Relaxed point defects in Ti2CAl (P63/mmc)

Each is one defect in a periodic cell, named by the atoms that it adds and removes. Nearby atoms may have rearranged, and its site needn't be the most stable one. Unless it was free, the lattice is the bulk crystal's, which may come from another functional.

One interstitial He atom (Al18C18HeTi36), relaxed in r2SCAN with the lattice free:
73
Lattice="4.5943 7.9576 0 4.5943 -7.9576 0 0 0 -13.7248" pbc="T T T"
Ti 4.597 -4.42 -12.593
Ti 3.066 -1.766 -12.593
Ti 6.126 -1.768 -12.574
Ti 1.531 0.884 -12.579
Ti 4.594 0.881 -12.593
Ti 7.658 0.881 -12.593
Ti 3.06 3.538 -12.593
Ti 4.592 6.191 -12.593
Ti 6.126 3.537 -12.546
He 1.531 0.884 -10.666
Al 4.181 -5.951 -10.283
Al 6.126 -3.575 -10.297
Al 3.155 -3.483 -10.297
Al 1.531 -1.361 -10.283
Al 4.561 -0.865 -10.297
Al 7.691 -0.865 -10.297
Al 6.126 1.662 -10.297
Al 3.476 2.007 -10.283
Al 4.502 4.474 -10.297
Ti 4.6 -4.42 -7.996
Ti 3.067 -1.764 -7.996
Ti 6.126 -1.768 -8.02
Ti 1.531 0.884 -7.996
Ti 4.592 0.879 -7.996
Ti 7.659 0.879 -7.996
Ti 3.057 3.538 -7.996
Ti 6.126 3.537 -8.047
Ti 4.59 6.194 -7.996
C 4.598 -2.65 -6.856
C 7.653 -2.65 -6.856
C 0.006 0.003 -6.854
C 3.057 0.003 -6.854
C 6.126 -0.004 -6.856
C 1.531 2.646 -6.854
C 4.598 2.655 -6.862
C 7.653 2.655 -6.862
C 6.126 5.3 -6.862
Ti 4.592 -6.188 -5.71
Ti 3.059 -3.539 -5.723
Ti 6.126 -3.536 -5.711
Ti 1.531 -0.887 -5.71
Ti 4.595 -0.885 -5.711
Ti 7.657 -0.885 -5.711
Ti 3.065 1.77 -5.71
Ti 6.126 1.772 -5.723
Ti 4.598 4.419 -5.723
Al 4.593 -4.418 -3.433
Al 3.064 -1.771 -3.433
Al 6.126 -1.768 -3.433
Al 1.531 0.884 -3.433
Al 4.597 0.884 -3.433
Al 7.654 0.884 -3.433
Al 3.064 3.539 -3.433
Al 6.126 3.537 -3.434
Al 4.593 6.187 -3.433
Ti 4.593 -6.188 -1.156
Ti 6.126 -3.538 -1.155
Ti 1.531 -0.886 -1.156
Ti 4.593 -0.884 -1.155
Ti 7.658 -0.884 -1.155
Ti 3.065 1.769 -1.156
Ti 3.059 -3.539 -1.144
Ti 6.126 1.772 -1.144
Ti 4.598 4.419 -1.144
C 4.598 -2.651 -0.011
C 7.654 -2.651 -0.011
C 0.008 0.005 -0.011
C 3.055 0.005 -0.011
C 6.126 -0.004 -0.011
C 1.531 2.643 -0.011
C 4.598 2.655 -0.005
C 7.654 2.655 -0.005
C 6.126 5.301 -0.005
